Relaxed structures: P213 OsSi(110) on P3221 SiO2(10-11)

2 cells of OsSi(110) on 2 of SiO2(10-11), with [001] along [1-210]; the film is strained by +2.7% and +1.9% in the plane and −1.5% along its normal. The learned potential PET-MAD placed the film on the substrate, for up to three pairs of terminations. DFT then relaxed up to 6 Å on each side of the interface, with the rest of the substrate held and the rest of the film rigid, and the same atoms of each slab alone.

The interface (72 O, 56 Os and 92 Si atoms), relaxed in r2SCAN+rVV10:
220
Lattice="4.874 0 0 0 13.6808 0 0 0 56" pbc="T T F"
O 3.217 0.142 6.989
O 0.78 6.982 6.989
O 3.18 5.485 7.136
O 0.743 12.325 7.136
Si 2.142 6.693 7.599
Si 4.579 13.533 7.599
O 1.702 3.316 7.721
O 4.139 10.157 7.721
Si 2.88 4.304 8.178
Si 0.443 11.144 8.178
O 0.51 1.047 8.333
O 2.947 7.887 8.333
Si 0.67 2.579 8.726
O 4.133 3.442 8.743
Si 3.107 9.419 8.726
O 1.696 10.282 8.743
O 1.983 5.482 9.177
O 4.42 12.323 9.177
O 1.455 2.608 10.175
O 3.892 9.449 10.175
O 3.413 0.697 10.546
O 0.976 7.538 10.546
Si 1.172 5.924 10.568
Si 3.609 12.764 10.568
O 4.59 5.261 10.769
O 2.153 12.101 10.769
Si 2.519 1.904 11.186
Si 0.082 8.745 11.186
O 2.13 5.372 11.743
O 4.567 12.213 11.743
O 3.544 3.045 11.764
O 1.107 9.886 11.764
Si 3.569 4.657 11.891
Si 1.132 11.497 11.891
O 1.675 1.264 12.401
O 4.112 8.105 12.401
O 4.112 5.041 13.36
O 1.675 11.881 13.36
Si 1.132 1.648 13.869
Si 3.569 8.488 13.869
O 1.107 3.26 13.996
O 3.544 10.1 13.996
O 4.529 1.033 14.064
O 2.092 7.874 14.064
Si 0.173 4.455 14.541
Si 2.61 11.295 14.541
O 2.092 1.036 15.018
O 4.529 7.876 15.018
O 1.107 5.65 15.086
O 3.544 12.49 15.086
Si 3.569 0.421 15.213
Si 1.132 7.262 15.213
O 4.112 3.869 15.723
O 1.675 10.709 15.723
O 4.112 0.805 16.681
O 1.675 7.645 16.681
Si 3.569 4.253 17.191
Si 1.132 11.093 17.191
O 3.544 5.864 17.318
O 1.107 12.705 17.318
O 2.092 3.638 17.386
O 4.529 10.478 17.386
Si 0.173 0.219 17.863
Si 2.61 7.059 17.863
O 4.529 3.641 18.339
O 2.092 10.481 18.339
O 1.107 1.414 18.408
O 3.544 8.255 18.408
Si 1.132 3.026 18.534
Si 3.569 9.866 18.534
O 1.675 6.474 19.044
O 4.112 13.314 19.044
O 1.675 3.41 20.002
O 4.112 10.25 20.002
Si 3.456 0.035 20.453
Si 1.136 6.871 20.501
O 1.953 13.13 20.525
O 4.511 6.295 20.615
O 1.131 8.481 20.64
O 3.447 1.626 20.71
Si 0.194 9.673 21.174
Si 2.585 2.885 21.251
O 2.096 6.25 21.649
O 1.138 10.891 21.637
O 4.389 13.022 21.574
O 3.603 4.067 21.667
Si 1.031 12.498 21.696
Si 3.602 5.675 21.798
O 4.194 9.118 22.431
O 1.759 2.464 22.589
O 1.612 12.973 23.113
O 4.256 6.12 23.193
O 3.733 11.364 23.634
Si 3.645 9.761 23.803
Si 1.432 2.94 24.122
O 1.414 4.575 24.078
Si 2.834 12.634 24.076
O 2.14 9.357 24.161
O 3.772 0.23 24.295
Si 0.389 5.792 24.41
O 4.867 2.446 24.61
O 1.197 7.129 24.804
O 4.576 9.274 25.092
O 2.448 2.321 25.243
Si 3.859 1.437 25.421
Si 1.309 8.666 25.416
O 4.269 5.298 25.613
O 2.209 12.296 25.558
Si 3.121 5.937 26.714
Si 3.373 12.519 26.728
Si 4.148 9.725 27.009
Os 0.553 11.725 27.327
Os 0.906 5.199 27.437
Si 4.404 3.138 27.616
Os 1.822 9.231 27.718
Os 4.207 0.784 27.78
Os 1.861 2.463 27.988
Os 4.212 7.495 28.133
Si 1.589 0.093 28.528
Si 1.785 7.047 28.722
Os 3.242 4.839 28.858
Os 3.033 11.825 28.874
Si 0.897 10.838 29.41
Si 1.028 4.118 29.503
Si 3.306 9.192 29.79
Si 3.34 2.337 29.853
Os 0.673 1.434 30.406
Si 4.157 6.448 30.434
Os 0.746 8.4 30.493
Si 4.139 13.199 30.477
Os 4.405 4.066 31.305
Os 1.96 5.778 31.303
Os 4.345 10.902 31.291
Os 1.923 12.604 31.336
Os 3.138 1.527 32.083
Si 1.734 3.468 32.097
Os 3.138 8.367 32.083
Si 1.734 10.308 32.097
Si 0.954 0.632 32.679
Si 0.954 7.472 32.679
Si 3.391 5.789 33.172
Si 3.391 12.629 33.172
Si 4.167 2.952 33.747
Si 4.167 9.792 33.747
Os 0.701 4.892 33.766
Os 0.701 11.732 33.766
Os 4.397 0.661 34.557
Os 1.958 2.337 34.596
Os 4.397 7.501 34.557
Os 1.958 9.178 34.596
Si 1.734 0.047 35.4
Os 3.138 4.947 35.386
Si 1.734 6.888 35.4
Os 3.138 11.787 35.386
Si 0.954 4.052 35.982
Si 0.954 10.893 35.982
Si 3.391 2.369 36.475
Si 3.391 9.209 36.475
Si 4.167 6.372 37.05
Si 4.167 13.212 37.05
Os 0.701 1.472 37.069
Os 0.701 8.312 37.069
Os 4.397 4.081 37.86
Os 1.958 5.757 37.899
Os 4.397 10.921 37.86
Os 1.958 12.598 37.899
Os 3.138 1.527 38.689
Si 1.734 3.468 38.703
Os 3.138 8.367 38.689
Si 1.734 10.308 38.703
Si 0.954 0.632 39.285
Si 0.954 7.472 39.285
Si 3.391 5.789 39.778
Si 3.391 12.629 39.778
Si 4.167 2.952 40.353
Os 0.701 4.892 40.372
Si 4.167 9.792 40.353
Os 0.701 11.732 40.372
Os 4.397 0.661 41.163
Os 1.958 2.337 41.202
Os 4.397 7.501 41.163
Os 1.958 9.178 41.202
Si 1.734 0.047 42.006
Os 3.138 4.947 41.992
Si 1.734 6.888 42.006
Os 3.138 11.787 41.992
Si 0.954 4.052 42.588
Si 0.954 10.893 42.588
Si 3.391 2.369 43.081
Si 3.391 9.209 43.081
Os 0.701 1.472 43.675
Si 4.167 6.372 43.656
Os 0.701 8.312 43.675
Si 4.167 13.212 43.656
Os 4.386 4.069 44.45
Os 4.386 10.909 44.45
Os 1.941 5.748 44.482
Os 1.941 12.588 44.482
Os 3.166 1.52 45.285
Si 1.703 3.393 45.296
Os 3.166 8.361 45.285
Si 1.703 10.233 45.296
Si 0.932 0.646 45.895
Si 0.932 7.486 45.895
Si 3.385 5.64 46.323
Si 3.385 12.48 46.323
Os 0.717 4.865 46.909
Os 0.717 11.706 46.909
Si 4.151 2.818 47.182
Si 4.151 9.659 47.182
Os 4.329 0.458 47.734
Os 1.833 2.25 47.724
Os 4.329 7.298 47.734
Os 1.833 9.091 47.724
Si 1.824 6.8 48.444
Si 1.824 13.64 48.444
Os 3.164 4.792 48.494
Os 3.164 11.633 48.494
Si 0.883 3.991 49.098
Si 0.883 10.831 49.098

The strained slab of P213 OsSi(110) alone (56 Os and 56 Si atoms), relaxed in r2SCAN+rVV10:
112
Lattice="4.874 0 0 0 13.6808 0 0 0 35.84" pbc="T T F"
Si 3.313 5.928 6.669
Si 3.313 12.769 6.669
Si 4.268 3.132 7.285
Os 0.727 5.117 7.331
Si 4.268 9.972 7.285
Os 0.727 11.957 7.331
Os 4.284 0.861 8.068
Os 1.9 2.619 8.071
Os 4.284 7.701 8.068
Os 1.9 9.459 8.071
Si 1.753 0.254 8.542
Si 1.754 7.094 8.542
Os 3.157 5.083 8.888
Os 3.157 11.924 8.888
Si 0.956 4.265 9.472
Si 0.956 11.105 9.472
Si 3.414 2.42 9.88
Si 3.414 9.26 9.88
Os 0.765 1.518 10.497
Si 4.181 6.483 10.499
Os 0.765 8.358 10.497
Si 4.181 13.323 10.499
Os 4.408 4.122 11.322
Os 4.408 10.962 11.322
Os 1.974 5.804 11.363
Os 1.974 12.645 11.363
Os 3.175 1.554 12.122
Si 1.77 3.495 12.137
Os 3.175 8.395 12.122
Si 1.77 10.335 12.137
Si 0.99 0.659 12.718
Si 0.99 7.5 12.718
Si 3.427 5.816 13.211
Si 3.427 12.656 13.211
Si 4.203 2.979 13.786
Os 0.737 4.919 13.805
Si 4.203 9.82 13.786
Os 0.737 11.76 13.805
Os 4.433 0.688 14.597
Os 1.994 2.365 14.635
Os 4.433 7.529 14.597
Os 1.994 9.205 14.635
Si 1.77 0.075 15.44
Os 3.175 4.974 15.425
Si 1.77 6.915 15.44
Os 3.175 11.815 15.425
Si 0.99 4.08 16.021
Si 0.99 10.92 16.021
Si 3.427 2.396 16.514
Si 3.427 9.236 16.514
Os 0.737 1.499 17.108
Si 4.203 6.399 17.089
Os 0.737 8.34 17.108
Si 4.203 13.24 17.089
Os 4.433 4.109 17.899
Os 1.994 5.785 17.938
Os 4.433 10.949 17.899
Os 1.994 12.625 17.938
Os 3.175 1.554 18.728
Si 1.77 3.495 18.743
Os 3.175 8.395 18.728
Si 1.77 10.335 18.743
Si 0.99 0.659 19.324
Si 0.99 7.5 19.324
Si 3.427 5.816 19.817
Si 3.427 12.656 19.817
Si 4.203 2.979 20.392
Os 0.737 4.919 20.411
Si 4.203 9.82 20.392
Os 0.737 11.76 20.411
Os 4.433 0.688 21.203
Os 1.994 2.365 21.241
Os 4.433 7.529 21.203
Os 1.994 9.205 21.241
Si 1.77 0.075 22.046
Os 3.175 4.974 22.031
Si 1.77 6.915 22.046
Os 3.175 11.815 22.031
Si 0.99 4.08 22.627
Si 0.99 10.92 22.627
Si 3.427 2.396 23.12
Si 3.427 9.236 23.12
Os 0.737 1.499 23.714
Si 4.203 6.399 23.695
Os 0.737 8.34 23.714
Si 4.203 13.24 23.695
Os 4.423 4.096 24.489
Os 1.977 5.775 24.522
Os 4.423 10.936 24.489
Os 1.977 12.616 24.522
Os 3.203 1.548 25.324
Si 1.74 3.421 25.336
Os 3.203 8.388 25.324
Si 1.74 10.261 25.336
Si 0.968 0.673 25.934
Si 0.968 7.514 25.934
Si 3.421 5.667 26.363
Si 3.421 12.508 26.363
Os 0.753 4.893 26.949
Os 0.753 11.733 26.949
Si 4.187 2.846 27.221
Si 4.187 9.686 27.221
Os 4.365 0.485 27.773
Os 1.869 2.278 27.763
Os 4.365 7.325 27.773
Os 1.869 9.118 27.763
Os 3.201 4.82 28.534
Si 1.86 6.827 28.483
Os 3.201 11.66 28.534
Si 1.86 13.668 28.483
Si 0.919 4.018 29.137
Si 0.919 10.859 29.137

The interface (72 O, 56 Os and 92 Si atoms), relaxed in r2SCAN+rVV10:
220
Lattice="4.874 0 0 0 13.6808 0 0 0 57.6" pbc="T T F"
O 4.256 2.595 7.024
O 1.819 9.435 7.024
Si 3.633 3.105 8.317
Si 1.196 9.945 8.317
O 3.651 4.836 8.516
O 1.214 11.677 8.516
O 2.072 2.795 8.704
O 4.509 9.635 8.704
Si 3.029 5.871 9.479
Si 0.592 12.712 9.479
O 1.151 0.482 9.575
O 3.588 7.322 9.575
O 4.458 2.668 9.712
O 2.021 9.509 9.712
Si 1.095 2.146 9.766
Si 3.532 8.986 9.766
O 1.733 5.514 10.321
O 4.17 12.354 10.321
O 1.631 2.411 11.273
O 4.068 9.251 11.273
Si 1.123 5.906 11.795
Si 3.56 12.747 11.795
O 3.544 0.659 11.898
O 4.487 5.304 11.89
O 1.107 7.499 11.898
O 2.05 12.145 11.89
Si 2.595 1.862 12.424
Si 0.158 8.702 12.424
O 2.075 5.252 12.911
O 4.512 12.092 12.911
O 3.544 3.045 12.97
O 1.107 9.886 12.97
Si 3.569 4.657 13.096
Si 1.132 11.497 13.096
O 1.675 1.264 13.606
O 4.112 8.105 13.606
O 4.112 5.041 14.565
O 1.675 11.881 14.565
Si 1.132 1.648 15.075
Si 3.569 8.488 15.075
O 1.107 3.26 15.201
O 3.544 10.1 15.201
O 4.529 1.033 15.27
O 2.092 7.874 15.27
Si 0.173 4.455 15.746
Si 2.61 11.295 15.746
O 2.092 1.036 16.223
O 4.529 7.876 16.223
O 1.107 5.65 16.291
O 3.544 12.49 16.291
Si 3.569 0.421 16.418
Si 1.132 7.262 16.418
O 4.112 3.869 16.928
O 1.675 10.709 16.928
O 4.112 0.805 17.886
O 1.675 7.645 17.886
Si 3.569 4.253 18.396
Si 1.132 11.093 18.396
O 3.544 5.864 18.523
O 1.107 12.705 18.523
O 2.092 3.638 18.591
O 4.529 10.478 18.591
Si 0.173 0.219 19.068
Si 2.61 7.059 19.068
O 4.529 3.641 19.544
O 2.092 10.481 19.544
O 1.107 1.414 19.613
O 3.544 8.255 19.613
Si 1.132 3.026 19.739
Si 3.569 9.866 19.739
O 1.675 6.474 20.249
O 4.112 13.314 20.249
O 1.675 3.41 21.208
O 4.112 10.25 21.208
Si 3.721 0.014 21.787
O 3.609 1.631 21.755
Si 1.201 6.87 21.753
O 1.144 8.486 21.834
O 4.62 6.254 22.046
O 2.348 12.993 22.224
Si 2.68 2.81 22.321
Si 0.184 9.668 22.376
O 3.606 4.002 22.858
O 2.185 6.272 22.883
O 4.787 13.249 22.903
O 1.085 10.859 22.955
Si 3.625 5.592 23.134
Si 1.249 12.435 23.277
O 4.019 9.065 23.448
O 1.763 2.187 23.486
O 4.046 5.795 24.679
Si 1.179 2.585 24.921
O 1.817 8.929 24.885
Si 3.367 9.394 24.877
O 1.554 12.609 24.86
O 4.541 2.031 25.001
O 1.202 4.185 25.13
O 3.488 10.959 25.235
Si 0.279 5.361 25.795
O 4.223 8.518 25.939
O 2.11 1.867 26.043
O 1.236 6.666 25.997
Si 2.646 12.144 26.029
O 3.688 13.429 26.011
Si 3.638 1.339 26.142
Si 0.941 8.246 26.058
O 1.392 9.009 27.421
O 4.267 1.843 27.555
Si 0.022 4.933 28.103
Si 4.642 11.887 28.133
Os 2.253 11.501 28.395
Si 0.741 1.971 28.649
Os 2.058 3.888 28.948
Si 0.835 8.684 28.967
Os 3.313 1.448 29.586
Os 3.289 8.183 29.614
Os 0.931 13.433 29.553
Os 0.886 6.443 29.715
Si 3.2 5.89 30.173
Os 4.588 10.715 30.193
Si 3.327 12.84 30.179
Os 4.527 3.925 30.285
Si 2.264 9.995 30.672
Si 2.395 3.042 31.034
Si 4.812 1.337 31.381
Si 4.779 8.072 31.406
Si 0.714 12.163 31.925
Os 2.151 0.412 31.989
Si 0.684 5.355 31.976
Os 2.156 7.241 32.058
Os 0.97 9.85 32.714
Os 0.91 3.016 32.804
Os 3.374 4.675 32.829
Os 3.402 11.524 32.782
Os 4.573 0.438 33.603
Si 3.168 2.379 33.618
Os 4.573 7.279 33.603
Si 3.168 9.22 33.618
Si 2.388 6.384 34.199
Si 2.388 13.225 34.199
Si 4.825 4.7 34.692
Si 4.825 11.541 34.692
Si 0.727 1.864 35.267
Os 2.135 3.804 35.286
Si 0.727 8.704 35.267
Os 2.135 10.644 35.286
Os 3.392 1.249 36.116
Os 0.957 6.413 36.078
Os 3.392 8.089 36.116
Os 0.957 13.254 36.078
Os 4.573 3.859 36.906
Si 3.168 5.8 36.921
Os 4.573 10.699 36.906
Si 3.168 12.64 36.921
Si 2.388 2.964 37.502
Si 2.388 9.805 37.502
Si 4.825 1.28 37.995
Si 4.825 8.121 37.995
Os 2.135 0.384 38.589
Si 0.727 5.284 38.57
Os 2.135 7.224 38.589
Si 0.727 12.124 38.57
Os 0.957 2.993 39.38
Os 3.392 4.669 39.419
Os 0.957 9.833 39.38
Os 3.392 11.51 39.419
Os 4.573 0.438 40.209
Si 3.168 2.379 40.224
Os 4.573 7.279 40.209
Si 3.168 9.22 40.224
Si 2.388 6.384 40.805
Si 2.388 13.225 40.805
Si 4.825 4.7 41.298
Si 4.825 11.541 41.298
Si 0.727 1.864 41.873
Os 2.135 3.804 41.892
Si 0.727 8.704 41.873
Os 2.135 10.644 41.892
Os 3.392 1.249 42.722
Os 0.957 6.413 42.684
Os 3.392 8.089 42.722
Os 0.957 13.254 42.684
Os 4.573 3.859 43.512
Si 3.168 5.8 43.527
Os 4.573 10.699 43.512
Si 3.168 12.64 43.527
Si 2.388 2.964 44.108
Si 2.388 9.805 44.108
Si 4.825 1.28 44.601
Si 4.825 8.121 44.601
Os 2.135 0.384 45.195
Si 0.727 5.284 45.176
Os 2.135 7.224 45.195
Si 0.727 12.124 45.176
Os 0.947 2.98 45.97
Os 3.375 4.66 46.003
Os 0.947 9.821 45.97
Os 3.375 11.5 46.003
Os 4.601 0.432 46.805
Si 3.138 2.305 46.817
Os 4.601 7.272 46.805
Si 3.138 9.145 46.817
Si 2.366 6.398 47.415
Si 2.366 13.239 47.415
Si 4.819 4.552 47.844
Si 4.819 11.392 47.844
Os 2.151 3.777 48.43
Os 2.151 10.618 48.43
Si 0.711 1.73 48.703
Si 0.711 8.57 48.703
Os 3.267 1.162 49.244
Os 3.267 8.002 49.244
Os 0.89 6.21 49.254
Os 0.89 13.05 49.254
Os 4.599 3.704 50.015
Si 3.258 5.712 49.964
Os 4.599 10.544 50.015
Si 3.258 12.552 49.964
Si 2.317 2.903 50.618
Si 2.317 9.743 50.618
